Relaxed structures: Cmcm NiB(111) on F-43m AlP(110)

4 cells of NiB(111) on 3 of AlP(110), with [1-10] along [1-10]; the film is strained by +2.6% and −2.0% in the plane and +0.0% along its normal. The learned potential PET-MAD placed the film on the substrate, for up to three pairs of terminations. DFT then relaxed up to 6 Å on each side of the interface, with the rest of the substrate held and the rest of the film rigid, and the same atoms of each slab alone.

The interface (30 Al, 48 B, 48 Ni and 30 P atoms), relaxed in r2SCAN+rVV10:
156
Lattice="3.8633 0 0 0 16.3908 0 0 0 43.2" pbc="T T F"
P 3.858 1.223 6.717
P 3.858 6.686 6.717
P 3.858 12.15 6.717
Al 1.927 2.326 7.324
Al 1.927 7.79 7.324
Al 1.927 13.253 7.324
Al 3.863 0.003 8.739
Al 3.863 5.466 8.739
Al 3.863 10.93 8.739
P 1.93 4.099 8.834
P 1.93 9.562 8.834
P 1.93 15.026 8.834
P 0 1.342 10.732
P 0 6.806 10.732
P 0 12.269 10.732
Al 1.933 2.717 10.771
Al 1.933 8.181 10.771
Al 1.933 13.644 10.771
Al 0 0 12.679
P 1.932 4.098 12.679
Al 0 5.464 12.679
P 1.932 9.561 12.679
Al 0 10.927 12.679
P 1.932 15.025 12.679
P 0 1.366 14.611
Al 1.932 2.732 14.611
P 0 6.83 14.611
Al 1.932 8.195 14.611
P 0 12.293 14.611
Al 1.932 13.659 14.611
Al 0 0 16.542
P 1.932 4.098 16.542
Al 0 5.464 16.542
P 1.932 9.561 16.542
Al 0 10.927 16.542
P 1.932 15.025 16.542
P 0 1.366 18.474
Al 1.932 2.732 18.474
P 0 6.83 18.474
Al 1.932 8.195 18.474
P 0 12.293 18.474
Al 1.932 13.659 18.474
P 1.934 4.108 20.383
Al 3.855 5.439 20.378
P 1.929 9.584 20.371
Al 0.004 10.947 20.425
Al 3.856 16.386 20.411
P 1.923 15.004 20.455
Al 1.904 8.094 22.178
P 0.023 1.476 22.266
Al 1.919 2.812 22.341
P 3.812 6.769 22.304
P 0.032 12.248 22.406
Al 2 13.623 22.408
Al 0.503 0.151 24.122
P 1.658 9.313 24.13
P 2.424 15.145 24.206
P 1.593 4.189 24.279
Al 3.68 10.779 24.267
Al 3.476 5.786 24.445
B 1.419 8.11 25.726
B 0.422 3.894 25.891
B 2.345 12.139 26.038
B 3.281 16.239 25.991
Ni 1.493 5.98 26.094
Ni 3.255 14.067 26.128
Ni 0.427 1.681 26.165
Ni 2.369 10.004 26.195
Ni 2.337 3.38 26.354
Ni 3.362 7.51 26.397
Ni 0.366 11.646 26.468
Ni 1.328 15.67 26.483
B 2.335 1.197 26.58
B 3.428 5.295 26.634
B 0.411 9.373 26.644
B 1.335 13.467 26.589
B 3.202 2.064 27.879
B 0.396 6.163 27.897
B 1.283 10.261 27.913
B 2.236 14.329 27.915
Ni 0.417 3.933 28.064
Ni 1.385 8.044 28.054
Ni 2.317 12.129 28.129
Ni 3.26 16.228 28.096
Ni 1.28 1.519 28.521
Ni 2.305 5.612 28.479
Ni 3.233 9.688 28.512
Ni 0.309 13.808 28.483
B 2.304 3.416 28.621
B 3.299 7.496 28.631
B 1.315 15.699 28.648
B 0.366 11.592 28.678
B 2.232 0.199 29.911
B 3.209 4.302 29.889
B 0.32 8.388 29.902
B 1.263 12.497 29.917
Ni 3.234 2.092 30.064
Ni 0.354 6.181 30.074
Ni 1.312 10.274 30.081
Ni 2.272 14.375 30.07
Ni 1.254 3.756 30.479
Ni 2.22 7.853 30.479
Ni 3.186 11.951 30.479
Ni 0.288 16.049 30.479
B 1.294 1.554 30.64
B 2.26 5.651 30.64
B 3.226 9.749 30.64
B 0.328 13.847 30.64
B 2.19 2.442 31.903
B 3.156 6.54 31.903
B 0.258 10.638 31.903
B 1.224 14.735 31.903
Ni 2.23 0.237 32.063
Ni 3.196 4.335 32.063
Ni 0.299 8.433 32.063
Ni 1.264 12.53 32.063
Ni 0.248 1.898 32.482
Ni 1.214 5.996 32.482
Ni 2.179 10.094 32.482
Ni 3.145 14.191 32.482
B 1.248 3.798 32.623
B 2.214 7.895 32.623
B 3.179 11.993 32.623
B 0.282 16.091 32.623
B 1.184 0.585 33.901
B 2.15 4.683 33.901
B 3.116 8.78 33.901
B 0.219 12.878 33.901
Ni 2.16 2.478 34.022
Ni 3.125 6.576 34.022
Ni 0.228 10.674 34.022
Ni 1.194 14.771 34.022
Ni 3.104 0.02 34.416
Ni 0.206 4.118 34.416
Ni 1.172 8.216 34.416
Ni 2.138 12.313 34.416
B 0.245 1.944 34.656
B 1.211 6.042 34.656
B 2.176 10.139 34.656
B 3.142 14.237 34.656
Ni 1.152 0.582 36.04
Ni 2.117 4.679 36.04
Ni 3.083 8.777 36.04
Ni 0.186 12.875 36.04
B 1.127 2.813 36.071
B 2.093 6.91 36.071
B 3.059 11.008 36.071
B 0.161 15.106 36.071
Ni 3.058 2.205 36.36
Ni 0.16 6.303 36.36
Ni 1.126 10.4 36.36
Ni 2.092 14.498 36.36
B 3.038 0.097 36.529
B 0.141 4.195 36.529
B 1.107 8.293 36.529
B 2.073 12.39 36.529

The strained slab of Cmcm NiB(111) alone (48 B and 48 Ni atoms), relaxed in r2SCAN+rVV10:
96
Lattice="3.8633 0 0 0 16.3908 0 0 0 24" pbc="T T F"
B 0.404 3.876 6.723
B 1.37 7.974 6.724
B 2.336 12.071 6.723
B 3.301 16.169 6.723
Ni 0.405 1.757 6.904
Ni 1.371 5.855 6.904
Ni 2.336 9.953 6.904
Ni 3.302 14.05 6.904
B 2.327 1.169 7.195
Ni 2.297 3.409 7.219
B 3.292 5.267 7.195
Ni 3.263 7.507 7.219
B 0.395 9.365 7.195
Ni 0.365 11.604 7.219
B 1.361 13.463 7.195
Ni 1.331 15.702 7.219
B 3.209 2.038 8.584
B 0.312 6.135 8.584
B 1.278 10.233 8.584
B 2.243 14.331 8.584
Ni 0.371 3.936 8.834
Ni 1.337 8.033 8.834
Ni 2.303 12.131 8.834
Ni 3.269 16.229 8.834
Ni 1.294 1.503 9.238
Ni 2.26 5.601 9.238
Ni 3.226 9.698 9.238
Ni 0.329 13.796 9.238
B 2.289 3.393 9.375
B 3.255 7.491 9.375
B 0.357 11.588 9.375
B 1.323 15.686 9.375
B 2.227 0.186 10.643
B 3.193 4.284 10.643
B 0.296 8.382 10.643
B 1.262 12.479 10.643
Ni 3.23 2.074 10.786
Ni 0.333 6.171 10.786
Ni 1.298 10.269 10.786
Ni 2.264 14.367 10.786
Ni 1.242 3.743 11.208
Ni 2.208 7.841 11.208
Ni 3.174 11.938 11.208
Ni 0.277 16.036 11.208
B 1.283 1.541 11.369
B 2.249 5.639 11.369
B 3.214 9.736 11.369
B 0.317 13.834 11.369
B 2.179 2.43 12.632
B 3.144 6.527 12.632
B 0.247 10.625 12.632
B 1.213 14.723 12.632
Ni 2.219 0.225 12.792
Ni 3.185 4.322 12.792
Ni 0.287 8.42 12.792
Ni 1.253 12.518 12.792
Ni 0.236 1.886 13.211
Ni 1.202 5.983 13.211
Ni 2.168 10.081 13.211
Ni 3.134 14.179 13.211
B 1.236 3.785 13.352
B 2.202 7.883 13.352
B 3.168 11.98 13.352
B 0.27 16.078 13.352
B 1.173 0.572 14.63
B 2.139 4.67 14.63
B 3.104 8.768 14.63
B 0.207 12.865 14.63
Ni 2.148 2.466 14.751
Ni 3.114 6.563 14.751
Ni 0.216 10.661 14.751
Ni 1.182 14.759 14.751
Ni 3.092 0.008 15.146
Ni 0.195 4.106 15.146
Ni 1.161 8.203 15.146
Ni 2.126 12.301 15.146
B 0.233 1.931 15.385
B 1.199 6.029 15.385
B 2.165 10.127 15.385
B 3.131 14.224 15.385
Ni 1.14 0.569 16.769
B 1.115 2.8 16.8
Ni 2.106 4.667 16.769
B 2.081 6.898 16.8
Ni 3.072 8.765 16.769
B 3.047 10.996 16.8
Ni 0.174 12.862 16.769
B 0.15 15.093 16.8
Ni 3.046 2.192 17.089
Ni 0.149 6.29 17.089
Ni 1.114 10.388 17.089
Ni 2.08 14.486 17.089
B 3.027 0.085 17.258
B 0.129 4.182 17.258
B 1.095 8.28 17.258
B 2.061 12.378 17.258
